Crystal record: Li2SrGeSe2S2 (Fmm2)

Li2SrGeSe2S2 was modelled from Li2PbGeSe4 (I-42m; itself a constructed crystal) by replacing 50% of the Se by S in an ordered pattern, then replacing Pb by Sr.

We optimised the atoms and lattice with plane-wave HSE06 in our DFT code, keeping the symmetry. We then ran G0W0@PBEsol (VASP) on the result. For comparison we relaxed it with r2SCAN (our DFT code).

Computing times, on virtual CPUs of a shared AMD EPYC server
Method | k-points | One run
HSE06 (our DFT code) | 4×4×4 | 72 s on 2 CPUs
r2SCAN (our DFT code) | 5×5×5 | 45 s on 1 CPU
r2SCAN+SOC (our DFT code) | 5×5×5 | 78 s on 1 CPU
DSH (VASP) | 3×3×3 | not given
G0W0@PBEsol (VASP) | 4×4×4 | not given
G0W0+BSE (VASP) | 6×6×6 | not given
One run is the wall time to compute the 8-atom cell from scratch, at fixed geometry with those k-points, plus any analysis of its bands, orbitals and charges, which differs between methods. One run of DSH (VASP) leaves out the run for its permittivity. Semilocal runs correct the energies, forces and stresses of HSE06 (our DFT code) for a coarse k-mesh, and a single run's time leaves them out. The time of a method with +BSE in its name includes its semilocal bands and screening, but not the run whose gap it borrows.

The G0W0@PBEsol gap is rough, as its basis and k-mesh aren't fully converged. The formation energy's elemental references include the S8 molecule.

The crystal is orthorhombic (Fmm2). Its primitive cell in JSON:
{"lattice_angstrom": [[-3.4149, 3.4149, 3.9981], [3.4149, -3.4149, 3.9981], [3.304, 3.304, -3.9981]], "species": ["Li", "Li", "Ge", "S", "S", "Se", "Se", "Sr"], "fractional": [[0.769, 0.269, 0.5], [0.269, 0.769, 0.5], [0.4884, 0.4884, 0.0], [0.5245, 0.5245, 0.389], [0.1355, 0.1355, 0.611], [0.4589, 0.8564, 0.0], [0.8564, 0.4589, 0.0], [0.9982, 0.9982, 0.0]]}

Property | Method and value
Band gap (eV) | HSE06 gives 2.75, G0W0@PBEsol gives 3.12, r2SCAN gives 2.15
Formation energy (eV/atom) | HSE06 gives −1.313, r2SCAN gives −1.376
Volume per atom (Å³) | HSE06 gives 22.55, r2SCAN gives 22.59
Harmonic-mean electron mass (m_e) | r2SCAN gives 0.424
Harmonic-mean hole mass (m_e) | r2SCAN gives 0.77

In HSE06 the gap is direct. Excitons were added by the Bethe-Salpeter equation (G0W0+BSE, in VASP), on r2SCAN bands moved rigidly to the gap of G0W0@PBEsol. The equation's k-mesh and limited bands can put its refractive index 5% off, or 10% near the absorption edge. Too narrow a borrowed gap puts the excitons too low by as much, and an index too high. In G0W0+BSE, the mean refractive index at 589 nm is 2.39.

At 0 K, HSE06 finds no imaginary vibration at the zone centre.